Relaxed structures from a DFT study of the asymmetric 34.3° tilt grain boundary about [110], (-6 6 5)/(1 -1 -3) in CsCl-type NiAl

They can include metastable forms and reference structures, such as a clean host or a free molecule. Learned potentials proposed many of the starting structures, and made any amorphous part.

A form of the boundary (175 Al and 175 Ni atoms), relaxed in r2SCAN:
350
Lattice="4.05 0 -0.0001 2.025 20.0461 -0.0017 0.0174 10.0029 51.3505" pbc="T T T"
Al 0 0 0
Ni 2.024 8.271 0.138
Al 4.05 16.533 0.296
Ni 4.05 4.751 0.419
Al 2.026 13.02 0.594
Ni 2.025 1.25 0.723
Al 4.05 9.508 0.871
Ni 2.024 17.775 1.016
Al 2.025 5.995 1.141
Ni 4.051 14.262 1.323
Al 4.05 2.483 1.453
Ni 2.025 10.747 1.609
Al 4.05 19.024 1.741
Ni 4.05 7.23 1.869
Al 2.026 15.506 2.042
Ni 2.025 3.725 2.171
Al 4.05 11.995 2.334
Ni 2.025 20.26 2.467
Al 2.025 8.482 2.605
Ni 4.051 16.756 2.756
Al 4.05 4.961 2.88
Ni 2.025 13.236 3.061
Al 2.025 1.456 3.194
Ni 4.05 9.738 3.354
Al 2.026 17.992 3.483
Ni 2.026 6.195 3.603
Al 4.05 14.482 3.783
Ni 4.051 2.703 3.93
Al 2.025 10.973 4.096
Ni 4.051 19.228 4.211
Al 4.051 7.455 4.312
Ni 2.026 15.723 4.503
Al 2.026 3.935 4.64
Ni 4.051 12.219 4.801
Al 2.026 20.477 4.929
Ni 2.026 8.705 5.065
Al 4.051 16.96 5.221
Ni 4.051 5.178 5.335
Al 2.026 13.449 5.531
Ni 2.026 1.678 5.671
Al 4.051 9.956 5.848
Ni 2.026 18.206 5.951
Al 2.027 6.416 6.069
Ni 4.051 14.68 6.252
Al 4.051 2.915 6.404
Ni 2.026 11.202 6.601
Ni 4.052 7.642 6.715
Al 4.051 19.448 6.677
Al 2.026 15.932 6.948
Ni 2.026 4.158 7.11
Al 4.051 12.422 7.274
Ni 2.026 20.682 7.378
Al 2.026 8.927 7.507
Ni 4.052 17.181 7.675
Al 4.051 5.381 7.806
Ni 2.026 13.66 8.014
Al 2.026 1.9 8.138
Ni 4.052 10.216 8.446
Al 2.026 18.419 8.448
Ni 2.028 6.608 8.548
Al 4.051 14.922 8.716
Ni 4.052 3.142 8.912
Al 4.052 7.854 9.085
Al 2.027 11.428 9.143
Ni 4.052 19.67 9.133
Ni 2.026 16.106 9.361
Al 2.026 4.4 9.589
Ni 4.052 12.72 9.658
Al 2.027 20.913 9.813
Ni 2.027 9.089 9.903
Al 4.052 17.399 10.116
Ni 4.051 5.686 10.247
Ni 2.027 2.171 10.634
Al 2.026 13.779 10.588
Al 4.051 10.734 10.98
Ni 2.028 18.7 11.045
Al 2.026 6.856 11.181
Ni 4.051 15.054 11.192
Ni 4.051 8.343 11.299
Al 4.051 3.452 11.455
Al 4.052 19.933 11.611
Al 2.027 16.365 11.689
Ni 2.026 4.534 12.012
Ni 2.027 21.18 12.135
Al 2.027 9.433 12.309
Ni 2.025 11.873 12.262
Ni 4.052 17.704 12.498
Ni 4.053 5.777 12.69
Ni 2.026 14.343 12.956
Al 4.053 22.259 13.112
Al 4.054 7.937 13.496
Ni 4.051 10.343 13.451
Al 4.051 12.812 13.528
Al 4.051 15.486 13.661
Al 2.027 19.404 13.713
Ni 2.026 17.01 13.856
Al 2.029 6.09 14.018
Ni 2.028 21.859 14.52
Al 4.053 4.232 14.603
Ni 2.03 8.665 14.619
Al 2.027 11.084 14.682
Al 4.051 17.808 14.942
Ni 2.026 13.447 15.225
Ni 4.053 20.227 15.228
Ni 4.055 6.586 15.38
Al 4.053 22.606 15.747
Al 4.055 9.24 15.793
Al 2.027 15.84 15.792
Ni 4.053 11.694 15.973
Ni 2.026 18.378 16.119
Ni 2.03 4.946 16.22
Al 4.053 14.082 16.493
Al 2.03 7.363 16.633
Al 2.028 20.752 16.61
Ni 2.028 23.214 16.939
Ni 2.03 9.864 16.995
Ni 4.052 16.513 17.085
Al 2.029 12.271 17.359
Al 4.052 18.969 17.439
Al 4.055 5.544 17.517
Ni 4.055 7.981 17.911
Ni 2.03 14.668 17.876
Ni 4.052 21.387 17.911
Al 2.029 3.748 18.344
Al 4.055 10.467 18.266
Al 2.028 17.131 18.318
Ni 4.054 12.887 18.702
Ni 2.027 19.549 18.738
Ni 2.03 6.182 18.805
Al 2.031 8.634 19.17
Al 4.055 15.29 19.187
Al 2.029 21.993 19.184
Ni 2.031 11.065 19.538
Ni 4.055 17.729 19.607
Ni 4.054 4.367 19.652
Al 2.03 13.481 20.027
Al 4.054 20.163 20.05
Al 4.056 6.804 20.078
Ni 4.056 9.244 20.457
Ni 2.032 15.911 20.478
Ni 4.054 22.592 20.497
Al 2.03 4.975 20.947
Al 4.056 11.673 20.874
Al 2.03 18.344 20.914
Ni 2.031 7.422 21.344
Ni 4.056 14.097 21.355
Ni 2.03 20.771 21.354
Al 2.032 9.861 21.746
Al 4.057 16.528 21.779
Al 2.031 23.201 21.802
Ni 4.056 5.599 22.241
Ni 2.032 12.281 22.187
Ni 4.056 18.957 22.211
Al 4.057 8.04 22.634
Al 2.032 14.711 22.643
Al 4.056 21.384 22.66
Ni 4.058 10.476 23.054
Ni 2.033 17.143 23.083
Ni 4.056 23.815 23.099
Al 2.032 6.212 23.514
Al 4.057 12.892 23.502
Al 2.032 19.569 23.522
Ni 2.032 8.65 23.919
Ni 4.058 15.32 23.943
Ni 2.032 21.997 23.971
Al 2.033 11.077 24.359
Al 4.058 17.753 24.38
Al 2.032 24.43 24.388
Ni 4.057 6.822 24.802
Ni 2.032 13.505 24.812
Ni 4.058 20.18 24.829
Al 4.058 9.259 25.221
Al 2.033 15.932 25.244
Al 4.058 22.606 25.261
Ni 4.059 11.685 25.663
Ni 2.033 18.36 25.688
Ni 4.058 25.045 25.674
Al 2.033 7.439 26.09
Al 4.058 14.112 26.107
Al 2.034 20.786 26.131
Ni 2.034 9.865 26.522
Ni 4.059 16.54 26.539
Ni 2.035 23.222 26.549
Al 4.059 5.614 26.963
Al 2.034 12.292 26.971
Al 4.059 18.968 26.992
Ni 4.059 8.047 27.38
Ni 2.034 14.725 27.408
Ni 4.06 21.395 27.433
Al 4.06 10.475 27.83
Al 2.034 17.152 27.849
Al 4.06 23.833 27.838
Ni 2.035 6.23 28.252
Ni 4.059 12.902 28.269
Ni 2.034 19.569 28.297
Al 2.035 8.661 28.691
Al 4.06 15.334 28.709
Al 2.035 22.005 28.717
Ni 2.036 11.087 29.14
Ni 2.036 24.445 29.111
Ni 4.06 17.764 29.164
Al 4.061 6.843 29.549
Al 2.035 13.517 29.573
Al 4.06 20.183 29.605
Ni 4.061 9.274 29.998
Ni 2.036 15.948 29.996
Ni 4.06 22.623 30.007
Al 4.061 11.7 30.437
Al 4.061 25.07 30.404
Al 2.036 18.372 30.477
Ni 2.038 7.453 30.854
Ni 4.06 14.133 30.874
Ni 2.036 20.801 30.895
Al 2.038 9.882 31.301
Al 4.061 16.563 31.324
Al 2.036 23.241 31.273
Ni 2.037 12.315 31.744
Ni 2.037 25.678 31.699
Ni 4.061 18.979 31.813
Al 4.063 8.052 32.167
Al 2.036 14.755 32.165
Al 4.061 21.411 32.181
Ni 4.062 23.863 32.546
Ni 4.065 10.496 32.614
Ni 2.037 17.158 32.649
Al 4.063 12.914 33.034
Al 4.063 26.297 33.007
Al 2.037 19.578 33.085
Ni 2.039 8.658 33.44
Ni 2.036 22.064 33.44
Ni 4.062 15.377 33.475
Al 2.037 24.501 33.834
Al 2.04 11.076 33.912
Al 4.063 17.774 33.992
Ni 2.04 13.532 34.266
Ni 4.063 6.83 34.412
Ni 4.062 20.18 34.357
Al 4.064 9.293 34.741
Al 4.062 22.682 34.718
Al 2.039 15.963 34.858
Ni 4.062 25.099 35.131
Ni 4.066 11.667 35.232
Ni 2.039 18.35 35.379
Al 2.039 7.439 35.605
Al 4.065 14.205 35.56
Al 2.037 20.805 35.558
Ni 2.037 23.459 35.972
Ni 2.039 9.818 36.123
Ni 4.065 16.598 36.126
Al 2.04 12.237 36.41
Al 4.065 18.961 36.67
Ni 4.062 21.379 36.733
Al 2.038 25.812 36.748
Ni 4.064 8.186 36.831
Al 4.063 23.954 37.333
Ni 4.066 13.035 37.495
Al 4.065 10.64 37.639
Al 2.04 14.559 37.69
Al 2.04 17.232 37.824
Ni 2.041 19.702 37.9
Al 2.038 22.108 37.855
Al 2.039 7.786 38.239
Ni 4.066 15.701 38.395
Ni 2.039 24.267 38.661
Ni 2.04 12.341 38.853
Al 4.065 20.612 39.043
Ni 4.066 18.172 39.09
Ni 4.065 8.865 39.216
Ni 4.066 25.511 39.34
Al 2.039 10.112 39.74
Al 4.065 13.679 39.662
Al 2.041 26.592 39.897
Ni 2.041 21.701 40.052
Ni 2.04 14.991 40.159
Al 4.066 23.189 40.171
Ni 4.064 11.345 40.306
Al 2.041 19.31 40.372
Ni 4.064 27.873 40.718
Al 4.066 16.266 40.763
Ni 2.041 24.358 41.105
Al 2.04 12.646 41.236
Ni 4.065 20.956 41.449
Al 4.065 9.132 41.538
Ni 2.04 17.325 41.694
Al 4.066 25.644 41.762
Ni 4.066 13.938 41.99
Ni 2.04 10.375 42.218
Al 4.065 18.617 42.209
Al 2.04 22.191 42.267
Ni 2.04 26.902 42.439
Al 2.041 15.123 42.635
Ni 4.064 23.437 42.803
Al 4.066 11.625 42.903
Ni 2.04 19.829 42.905
Al 4.066 28.145 43.213
Ni 4.065 16.385 43.337
Al 2.04 24.664 43.545
Ni 2.04 12.864 43.676
Al 4.065 21.118 43.844
Ni 4.066 9.362 43.973
Al 2.041 17.622 44.077
Ni 4.066 25.887 44.241
Al 4.066 14.113 44.404
Ni 2.04 22.403 44.637
Al 2.041 10.597 44.674
Ni 4.065 18.842 44.75
Al 2.041 27.129 44.947
Ni 2.041 15.364 45.099
Al 4.065 23.629 45.282
Ni 4.065 11.839 45.4
Al 2.041 20.088 45.503
Ni 4.066 28.367 45.68
Al 4.066 16.595 45.82
Ni 2.04 24.867 46.016
Al 2.041 13.084 46.13
Ni 4.066 21.34 46.286
Al 4.066 9.567 46.422
Ni 2.041 17.826 46.55
Al 4.066 26.11 46.711
Ni 4.066 14.322 46.848
Al 2.041 22.589 47.04
Ni 2.041 10.817 47.141
Al 4.066 19.072 47.256
Ni 2.041 27.342 47.422
Al 2.041 15.562 47.568
Ni 4.066 23.85 47.749
Al 4.066 12.053 47.868
Ni 2.042 20.306 47.997
Al 4.066 28.589 48.157
Ni 4.066 16.809 48.29
Al 2.041 25.084 48.471
Ni 2.041 13.289 48.596
Al 4.067 21.562 48.747
Ni 4.067 9.784 48.884
Al 2.041 18.05 49.018
Ni 4.067 26.32 49.18
Al 4.066 14.538 49.309
Ni 2.042 22.815 49.482
Al 2.042 11.021 49.61
Ni 4.066 19.298 49.742
Al 2.042 27.562 49.899
Ni 2.041 15.783 50.029
Al 4.067 24.05 50.21
Ni 4.067 12.27 50.335
Al 2.042 20.536 50.48
Ni 4.067 28.794 50.629
Al 4.066 17.025 50.758
Ni 2.042 25.293 50.933
Al 2.042 13.512 51.056
Ni 4.067 21.774 51.214
